Relaxed structures: Im-3m Fe(110) on Fm-3m Au(111)

6 cells of Fe(110) on 5 of Au(111), with [1-1-1] along [1-21]; the film is strained by +3.9% and +1.8% in the plane and −3.2% along its normal. The learned potential PET-MAD placed the film on the substrate, for up to three pairs of terminations. DFT then relaxed up to 6 Å on each side of the interface, with the rest of the substrate held and the rest of the film rigid, and the same atoms of each slab alone.

The interface (Au25Fe36), relaxed in r2SCAN+rVV10:
61
Lattice="0 5.0357 0 -7.2684 -2.5178 0 0 0 35.84" pbc="T T F"
Au -7.267 -0.842 7.059
Au -4.36 -0.842 7.059
Au -5.813 1.676 7.059
Au -2.906 1.676 7.059
Au -1.452 4.194 7.059
Au -5.814 -0.004 9.487
Au -2.907 -0.004 9.487
Au -4.361 2.514 9.487
Au -1.454 2.514 9.487
Au 0 5.032 9.487
Au -5.815 -1.679 11.858
Au -4.361 0.839 11.858
Au -1.454 0.839 11.858
Au -2.907 3.357 11.858
Au 0 3.357 11.858
Au -4.381 -0.884 14.195
Au -5.796 1.644 14.24
Au -2.892 1.685 14.21
Au 0 1.669 14.209
Au -1.42 4.184 14.189
Au -2.941 -0.058 16.477
Au -5.845 -0.103 16.626
Au -0.022 0.038 16.597
Au -4.369 2.369 16.65
Au -1.461 2.579 16.644
Fe -5.311 -1.631 18.858
Fe -5.236 0.898 18.901
Fe -0.423 1.563 18.852
Fe -2.873 2.485 18.875
Fe -0.462 4.055 18.897
Fe -2.845 -0.031 18.971
Fe -6.489 -0.036 20.841
Fe -6.494 2.481 20.842
Fe -4.077 -0.867 20.872
Fe -1.634 0.799 20.872
Fe -4.062 1.662 20.87
Fe -1.651 3.305 20.866
Fe -5.284 -1.712 22.82
Fe -2.856 -0.034 22.828
Fe -5.283 0.805 22.818
Fe -0.429 1.643 22.82
Fe -2.856 2.484 22.831
Fe -0.429 4.161 22.819
Fe -4.067 -0.874 24.769
Fe -6.49 -0.034 24.769
Fe -1.644 0.805 24.769
Fe -4.067 1.644 24.769
Fe -6.49 2.484 24.769
Fe -1.644 3.323 24.769
Fe -5.279 -1.713 26.724
Fe -2.856 -0.034 26.724
Fe -5.279 0.805 26.724
Fe -0.433 1.644 26.724
Fe -2.856 2.484 26.724
Fe -0.433 4.162 26.724
Fe -4.067 -0.874 28.678
Fe -6.49 -0.034 28.678
Fe -1.644 0.805 28.678
Fe -4.067 1.644 28.678
Fe -6.49 2.484 28.678
Fe -1.644 3.323 28.678

The strained slab of Im-3m Fe(110) alone (Fe36), relaxed in r2SCAN+rVV10:
36
Lattice="0 5.0357 0 -7.2684 -2.5178 0 0 0 23.04" pbc="T T F"
Fe -5.256 -1.694 6.673
Fe -2.833 -0.016 6.673
Fe -5.256 0.824 6.673
Fe -0.411 1.663 6.673
Fe -2.833 2.502 6.673
Fe -0.411 4.181 6.673
Fe -4.045 -0.855 8.578
Fe -6.468 -0.016 8.578
Fe -1.622 0.824 8.578
Fe -4.045 1.663 8.578
Fe -6.468 2.502 8.578
Fe -1.622 3.341 8.578
Fe -5.256 -1.694 10.55
Fe -2.833 -0.016 10.55
Fe -5.256 0.824 10.55
Fe -0.411 1.663 10.55
Fe -2.833 2.502 10.55
Fe -0.411 4.181 10.55
Fe -4.045 -0.855 12.497
Fe -6.468 -0.016 12.497
Fe -1.622 0.824 12.497
Fe -4.045 1.663 12.497
Fe -6.468 2.502 12.497
Fe -1.622 3.341 12.497
Fe -5.256 -1.694 14.452
Fe -2.833 -0.016 14.452
Fe -5.256 0.824 14.452
Fe -0.411 1.663 14.452
Fe -2.833 2.502 14.452
Fe -0.411 4.181 14.452
Fe -4.045 -0.855 16.407
Fe -6.468 -0.016 16.407
Fe -1.622 0.824 16.407
Fe -4.045 1.663 16.407
Fe -6.468 2.502 16.407
Fe -1.622 3.341 16.407
